Relaxed surfaces of Fe5Si3 (P63/mcm)

Miller indices refer to the conventional cell with roughly a = 6.7 Å, c = 4.7 Å. A slab's termination, or an adsorbate's site, needn't be the most stable one. Unless it was free, the lattice is the bulk crystal's, which may come from another functional.

A (0001) slab (60 Fe and 36 Si atoms), relaxed in r2SCAN:
96
Lattice="6.7972 0 0 0 11.5049 0 0 0 28.1511" pbc="T T F"
Fe 3.387 1.9 7.128
Fe 6.786 7.653 7.128
Si 1.343 2.352 8.122
Si 4.811 3.453 8.123
Si 4.742 8.105 8.122
Si 1.412 9.206 8.123
Si 0.629 5.691 8.175
Si 4.027 11.444 8.175
Fe 1.601 0.017 8.483
Fe 5.992 1.256 8.481
Fe 2.648 4.496 8.541
Fe 4.999 5.769 8.483
Fe 2.594 7.008 8.481
Fe 6.047 10.248 8.541
Fe 0.004 3.801 9.273
Fe 3.403 9.554 9.273
Fe 3.405 1.939 9.413
Fe 0.006 7.692 9.413
Si 2.747 0 10.61
Fe 0.784 1.345 10.551
Si 5.414 2.311 10.606
Si 2.007 3.436 10.626
Fe 4.203 4.413 10.567
Fe 1.71 5.743 10.594
Si 6.145 5.752 10.61
Fe 4.182 7.098 10.551
Si 2.015 8.063 10.606
Si 5.406 9.188 10.626
Fe 0.805 10.166 10.567
Fe 5.109 11.495 10.594
Fe 6.786 3.813 11.707
Fe 3.387 9.565 11.707
Fe 3.4 1.937 11.765
Fe 0.001 7.69 11.765
Fe 1.689 0.002 12.899
Si 4.091 -0.001 12.921
Fe 5.992 1.345 12.907
Si 1.351 2.274 12.905
Si 4.754 3.48 12.918
Fe 2.594 4.412 12.909
Si 0.692 5.752 12.921
Fe 5.087 5.755 12.899
Fe 2.593 7.098 12.907
Si 4.75 8.027 12.905
Si 1.355 9.233 12.918
Fe 5.993 10.164 12.909
Fe 3.395 1.941 14.095
Fe 0.004 3.812 14.056
Fe 6.793 7.693 14.095
Fe 3.403 9.564 14.056
Si 2.707 0.001 15.23
Fe 0.804 1.341 15.242
Si 5.442 2.272 15.233
Si 2.047 3.478 15.246
Fe 4.204 4.407 15.244
Si 6.105 5.753 15.23
Fe 4.203 7.093 15.242
Si 2.043 8.025 15.233
Si 5.446 9.231 15.246
Fe 0.806 10.16 15.244
Fe 1.71 5.75 15.252
Fe 5.109 11.503 15.252
Fe 3.41 1.94 16.444
Fe 6.796 3.815 16.386
Fe 0.012 7.692 16.444
Fe 3.398 9.568 16.386
Si 4.051 0 17.541
Si 1.392 2.317 17.525
Si 4.782 3.442 17.545
Si 0.652 5.753 17.541
Si 4.79 8.069 17.525
Si 1.384 9.194 17.545
Fe 1.688 0.01 17.557
Fe 5.993 1.339 17.584
Fe 2.615 4.407 17.601
Fe 5.087 5.762 17.557
Fe 2.594 7.091 17.584
Fe 6.013 10.16 17.601
Fe 6.791 3.813 18.738
Fe 3.393 9.566 18.738
Fe 3.395 1.951 18.878
Fe 6.793 7.704 18.878
Fe 0.75 1.257 19.61
Fe 4.149 7.009 19.61
Fe 4.203 4.497 19.67
Fe 1.798 5.735 19.668
Fe 0.805 10.249 19.67
Fe 5.197 11.488 19.668
Si 2.77 0.061 19.976
Si 5.385 2.299 20.029
Si 2.056 3.4 20.029
Si 6.169 5.814 19.976
Si 1.986 8.052 20.029
Si 5.454 9.153 20.029
Fe 0.012 3.852 21.023
Fe 3.41 9.605 21.023

A (0001) slab (60 Fe and 36 Si atoms), relaxed in r2SCAN with the first 32 atoms held:
96
Lattice="6.7972 0 0 0 11.5049 0 0 0 26.9835" pbc="T T F"
Fe 3.399 1.946 11.74
Fe 0 3.806 11.74
Fe 0 7.699 11.74
Fe 3.399 9.559 11.74
Fe 1.68 0 12.908
Si 4.062 0 12.908
Fe 5.995 1.297 12.908
Si 1.358 2.279 12.908
Si 4.757 3.473 12.908
Fe 2.596 4.456 12.908
Si 0.663 5.752 12.908
Fe 5.079 5.752 12.908
Fe 2.596 7.049 12.908
Si 4.757 8.031 12.908
Si 1.358 9.226 12.908
Fe 5.995 10.208 12.908
Fe 3.399 1.946 14.076
Fe 0 3.806 14.076
Fe 0 7.699 14.076
Fe 3.399 9.559 14.076
Si 2.735 0 15.243
Fe 5.117 0 15.243
Fe 0.803 1.297 15.243
Si 5.439 2.279 15.243
Si 2.04 3.473 15.243
Fe 4.201 4.456 15.243
Fe 1.718 5.752 15.243
Si 6.134 5.752 15.243
Fe 4.201 7.049 15.243
Si 2.04 8.031 15.243
Si 5.439 9.226 15.243
Fe 0.803 10.208 15.243
Fe 3.362 1.857 7.032
Fe 6.761 3.895 7.032
Fe 6.761 7.61 7.032
Fe 3.362 9.648 7.032
Si 1.344 2.32 8.042
Si 4.743 3.432 8.042
Si 4.743 8.073 8.042
Si 1.344 9.185 8.042
Si 4.081 0 8.185
Si 0.682 5.752 8.185
Fe 1.646 0 8.393
Fe 5.045 5.752 8.393
Fe 6.023 1.277 8.473
Fe 2.624 4.476 8.473
Fe 2.624 7.029 8.473
Fe 6.023 10.228 8.473
Fe 3.393 1.949 9.365
Fe 6.792 3.803 9.365
Fe 6.792 7.702 9.365
Fe 3.393 9.556 9.365
Fe 0.792 1.322 10.514
Fe 4.191 4.43 10.514
Fe 4.191 7.075 10.514
Fe 0.792 10.183 10.514
Si 2.758 0 10.608
Fe 5.123 0 10.561
Si 5.41 2.309 10.617
Si 2.011 3.443 10.617
Fe 1.724 5.752 10.561
Si 6.156 5.752 10.608
Si 2.011 8.061 10.617
Si 5.41 9.196 10.617
Fe 3.406 1.942 16.432
Fe 0.007 3.81 16.432
Fe 0.007 7.695 16.432
Fe 3.406 9.562 16.432
Fe 1.695 0 17.526
Si 4.058 0 17.537
Fe 6.001 1.353 17.529
Si 1.386 2.32 17.538
Si 4.784 3.432 17.538
Fe 2.603 4.4 17.529
Si 0.66 5.752 17.537
Fe 5.094 5.752 17.526
Fe 2.603 7.105 17.529
Si 4.784 8.073 17.538
Si 1.386 9.185 17.538
Fe 6.001 10.152 17.529
Fe 3.368 1.946 18.882
Fe 6.767 3.806 18.882
Fe 6.767 7.699 18.882
Fe 3.368 9.559 18.882
Fe 5.185 0 19.624
Fe 0.755 1.22 19.587
Fe 4.153 4.533 19.587
Fe 1.786 5.752 19.624
Fe 4.153 6.972 19.587
Fe 0.755 10.285 19.587
Si 2.763 0 19.868
Si 5.408 2.282 19.868
Si 2.01 3.471 19.868
Si 6.162 5.752 19.868
Si 2.01 8.034 19.868
Si 5.408 9.223 19.868

A (10-12) slab (60 Fe and 36 Si atoms), relaxed in r2SCAN:
96
Lattice="6.7972 0 0 0 12.4167 0 0 0 26.6729" pbc="T T F"
Si 2.048 1.798 7.055
Si 1.35 8.007 7.055
Fe 3.508 0.059 7.539
Fe 6.688 6.268 7.539
Si 6.088 4.008 7.847
Si 4.108 10.217 7.847
Fe 3.985 2.871 7.968
Fe 6.211 9.08 7.968
Fe 1.683 3.868 8.122
Fe 1.717 10.076 8.123
Fe 6.736 1.829 8.165
Fe 3.461 8.037 8.165
Si 2.06 6.136 8.518
Si 1.339 12.344 8.518
Fe 4.213 5.206 8.606
Fe 5.984 11.414 8.606
Si 4.792 0.997 9.239
Si 5.404 7.205 9.239
Fe 2.538 1.856 9.692
Fe 0.038 5.375 9.709
Fe 0.861 8.065 9.693
Fe 3.361 11.583 9.709
Si 0.581 3.103 10.139
Si 2.817 9.311 10.139
Fe 5.057 3.128 10.192
Fe 5.139 9.337 10.192
Fe 0.031 0.878 10.376
Fe 3.368 7.086 10.376
Fe 2.683 4.228 10.505
Fe 0.716 10.437 10.505
Si 4.815 5.285 11.002
Si 5.381 11.493 11.002
Si 2.021 0.116 11.406
Si 1.377 6.324 11.406
Fe 4.176 1.024 11.747
Fe 6.02 7.232 11.747
Fe 0.028 4.489 11.909
Fe 3.37 10.698 11.909
Fe 1.7 2.251 12.243
Fe 1.698 8.459 12.243
Si 6.106 2.237 12.276
Si 4.09 8.445 12.276
Fe 6.793 0.017 12.585
Fe 3.403 6.225 12.585
Fe 4.214 3.504 12.776
Fe 5.982 9.712 12.776
Si 2.059 4.352 13.11
Si 1.34 10.56 13.11
Si 5.458 5.49 13.563
Si 4.738 11.698 13.563
Fe 2.583 0.129 13.897
Fe 0.816 6.338 13.896
Fe 0.004 3.617 14.088
Fe 3.394 9.825 14.088
Si 0.692 1.396 14.397
Fe 5.097 1.382 14.43
Si 2.707 7.605 14.397
Fe 5.099 7.591 14.43
Fe 3.427 5.352 14.764
Fe 6.769 11.561 14.764
Fe 2.621 2.61 14.926
Fe 0.777 8.818 14.926
Si 4.776 3.517 15.267
Si 5.42 9.726 15.267
Si 1.416 4.557 15.671
Si 1.982 10.765 15.671
Fe 6.081 5.613 16.168
Fe 4.115 11.822 16.168
Fe 6.766 2.756 16.297
Fe 3.43 8.964 16.297
Fe 1.74 0.505 16.481
Si 6.216 0.53 16.534
Fe 1.659 6.713 16.481
Si 3.98 6.739 16.534
Fe 4.259 1.777 16.98
Fe 3.437 4.467 16.964
Fe 5.936 7.985 16.98
Fe 6.759 10.675 16.964
Si 2.005 2.636 17.434
Si 1.393 8.845 17.434
Fe 0.814 4.636 18.067
Fe 2.585 10.844 18.067
Si 5.458 3.706 18.155
Si 4.738 9.914 18.155
Fe 0.061 1.805 18.508
Fe 3.337 8.013 18.508
Fe 5.081 5.974 18.55
Fe 5.115 12.182 18.55
Fe 2.812 0.762 18.705
Fe 0.586 6.97 18.705
Si 2.689 5.833 18.826
Si 0.709 12.042 18.826
Fe 3.29 3.574 19.134
Fe 0.109 9.782 19.134
Si 4.749 1.835 19.618
Si 5.447 8.043 19.617

A (10-11) slab (60 Fe and 36 Si atoms), relaxed in r2SCAN:
96
Lattice="8.2471 0 0 2.6448 12.1318 0 0 0 24.9508" pbc="T T F"
Si 2.926 3.488 7.578
Fe 4.313 5.399 7.567
Si 8.372 9.554 7.578
Fe 9.759 11.465 7.567
Si 0.645 0.811 7.747
Fe 6.984 2.295 7.67
Si 6.091 6.876 7.747
Fe 4.183 8.361 7.67
Si 5.184 0.679 8.023
Si 2.383 6.745 8.023
Fe 2.914 1.246 8.11
Fe 6.901 4.644 8.105
Fe 8.36 7.311 8.11
Fe 4.1 10.71 8.105
Fe 0.817 2.906 8.813
Fe 6.263 8.972 8.813
Fe 4.935 2.931 8.853
Fe 2.134 8.997 8.853
Si 8.906 5.22 9.158
Si 6.105 11.286 9.158
Fe 2.965 4.894 9.429
Fe 8.411 10.96 9.429
Fe 6.898 1.308 9.841
Si 5.242 5.108 9.774
Fe 4.097 7.374 9.841
Si 2.441 11.174 9.774
Fe 1.644 0.554 9.996
Fe 7.09 6.62 9.996
Si 2.785 2.61 10.071
Si 8.231 8.676 10.071
Fe 7.056 3.789 10.528
Fe 4.255 9.855 10.528
Fe 4.432 0.988 10.644
Fe 1.631 7.054 10.644
Si 8.668 2.207 11.202
Si 5.866 8.273 11.202
Fe 1.614 4.268 11.251
Fe 7.06 10.334 11.251
Fe 4.453 3.329 11.591
Si 3.416 5.726 11.602
Fe 9.899 9.395 11.591
Si 8.862 11.792 11.602
Si 8.073 5.62 11.891
Fe 5.755 6.012 11.861
Si 5.272 11.686 11.891
Fe 2.953 12.078 11.861
Fe 2.399 1.784 12.457
Fe 6.473 1.798 12.494
Fe 3.672 7.864 12.494
Fe 7.845 7.85 12.457
Fe 8.564 3.636 13.09
Si 6.245 4.028 13.06
Fe 5.762 9.702 13.09
Si 3.444 10.094 13.06
Si 2.655 3.922 13.349
Si 8.101 9.988 13.349
Fe 4.419 0.254 13.359
Fe 1.618 6.32 13.359
Si 8.452 1.375 13.749
Fe 4.457 5.38 13.699
Si 5.651 7.441 13.749
Fe 9.903 11.446 13.699
Fe 4.44 2.594 14.306
Fe 9.886 8.66 14.306
Fe 7.262 5.859 14.423
Fe 4.461 11.925 14.423
Si 6.087 0.972 14.879
Si 3.286 7.038 14.879
Fe 7.228 3.028 14.955
Fe 4.427 9.094 14.955
Fe 1.974 2.274 15.11
Fe 7.42 8.34 15.11
Si 9.076 4.54 15.177
Si 6.275 10.606 15.177
Fe 3.106 4.754 15.522
Fe 8.552 10.82 15.522
Si 5.412 4.428 15.793
Si 2.611 10.494 15.793
Fe 3.937 0.651 16.098
Fe 8.055 0.676 16.138
Fe 5.254 6.742 16.138
Fe 9.383 6.717 16.098
Fe 5.958 2.337 16.841
Fe 7.417 5.005 16.845
Fe 3.157 8.403 16.841
Fe 4.616 11.07 16.845
Si 3.688 2.904 16.928
Si 9.134 8.969 16.928
Si 8.227 2.772 17.204
Si 5.426 8.838 17.204
Fe 1.888 1.288 17.281
Fe 7.334 7.354 17.281
Si 5.946 0.095 17.373
Fe 1.758 4.249 17.383
Si 3.145 6.16 17.373
Fe 7.204 10.315 17.383

A (10-10) slab (20 Fe and 12 Si atoms), relaxed in r2SCAN:
32
Lattice="4.6704 0 0 0 6.7972 0 0 0 24.4504" pbc="T T F"
Si 3.503 1.993 6.939
Si 1.168 4.805 6.939
Fe 0 0 7.456
Fe 2.335 0 7.456
Fe 1.168 2.645 7.912
Fe 3.503 4.152 7.912
Fe 3.503 1.749 9.302
Fe 1.168 5.048 9.302
Si 1.168 0.714 9.366
Si 3.503 6.083 9.366
Fe 1.168 2.609 10.694
Fe 3.503 4.188 10.694
Fe 0 0 11.288
Fe 2.335 0 11.288
Si 3.503 2.041 11.627
Si 1.168 4.756 11.627
Si 1.168 1.357 12.823
Si 3.503 5.44 12.823
Fe 0 3.399 13.163
Fe 2.335 3.399 13.163
Fe 3.503 0.79 13.756
Fe 1.168 6.008 13.756
Fe 1.168 1.649 15.149
Si 3.503 2.685 15.085
Si 1.168 4.112 15.085
Fe 3.503 5.148 15.149
Fe 3.503 0.754 16.538
Fe 1.168 6.044 16.538
Fe 0 3.399 16.995
Fe 2.335 3.399 16.995
Si 1.168 1.406 17.512
Si 3.503 5.391 17.512

A (11-22) slab (60 Fe and 36 Si atoms), relaxed in r2SCAN:
96
Lattice="8.2471 0 0 0 11.5049 0 0 0 24.9366" pbc="T T F"
Si 2.601 0 7.044
Fe 6.704 1.262 7.418
Si 3.297 3.465 7.422
Si 3.297 8.04 7.422
Fe 6.704 10.243 7.418
Fe 1.564 1.996 7.549
Fe 1.564 9.509 7.549
Fe 5.599 4.088 7.627
Fe 5.599 7.417 7.627
Si 7.887 3.44 7.682
Si 7.887 8.065 7.682
Fe 3.518 5.752 7.888
Si 0.34 0 8.008
Fe 4.228 1.237 8.272
Fe 7.782 5.752 8.294
Fe 4.228 10.268 8.272
Fe 1.49 4.344 8.988
Fe 1.49 7.161 8.988
Si 5.521 5.752 9.237
Si 6.07 2.369 9.393
Si 6.07 9.136 9.393
Fe 6.327 0 9.53
Fe 0.193 1.94 9.496
Fe 0.193 9.565 9.496
Fe 2.206 0 9.582
Fe 4.29 3.811 9.596
Fe 4.29 7.694 9.596
Si 2.507 2.283 9.794
Si 2.507 9.221 9.794
Fe 7.091 4.338 10.157
Si 2.999 5.752 10.206
Fe 7.091 7.167 10.157
Si 0.111 0 10.877
Fe 4.29 1.349 10.995
Fe 4.29 10.156 10.995
Si 0.635 3.445 11.306
Si 0.635 8.06 11.306
Fe 7.115 1.908 11.479
Fe 2.945 3.822 11.533
Fe 0.803 5.752 11.459
Fe 2.945 7.683 11.533
Fe 7.115 9.596 11.479
Fe 5.016 5.752 11.606
Si 5.307 3.469 11.706
Si 5.307 8.036 11.706
Fe 1.64 1.344 12.016
Fe 1.64 10.161 12.016
Si 5.873 0 12.072
Fe 7.076 4.409 12.921
Si 2.842 5.752 12.864
Fe 7.076 7.096 12.921
Si 3.408 2.284 13.23
Si 3.408 9.221 13.23
Fe 3.7 0 13.331
Fe 5.77 1.931 13.403
Fe 5.77 9.574 13.403
Fe 7.913 0 13.478
Fe 1.601 3.844 13.457
Fe 1.601 7.661 13.457
Si 8.08 2.307 13.63
Si 8.08 9.198 13.63
Fe 4.426 4.404 13.942
Fe 4.426 7.101 13.942
Si 0.358 5.752 14.059
Si 5.717 0 14.73
Fe 1.624 1.414 14.779
Fe 1.624 10.091 14.779
Si 6.208 3.469 15.143
Si 6.208 8.036 15.143
Fe 4.425 1.941 15.341
Fe 4.425 9.564 15.341
Fe 0.276 3.812 15.44
Fe 2.389 5.752 15.407
Fe 6.51 5.752 15.355
Fe 0.276 7.693 15.44
Si 2.646 3.384 15.544
Si 2.646 8.121 15.544
Si 3.195 0 15.7
Fe 7.226 1.408 15.949
Fe 7.226 10.097 15.949
Fe 0.934 0 16.643
Fe 4.488 4.516 16.665
Fe 4.488 6.989 16.665
Si 0.128 5.752 16.928
Fe 5.198 0 17.048
Fe 3.117 1.665 17.309
Si 0.829 2.312 17.255
Si 0.829 9.192 17.255
Fe 3.117 9.84 17.309
Fe 7.152 3.757 17.388
Fe 7.152 7.748 17.388
Si 5.419 2.287 17.515
Fe 2.012 4.49 17.519
Fe 2.012 7.014 17.519
Si 5.419 9.218 17.515
Si 6.115 5.752 17.893
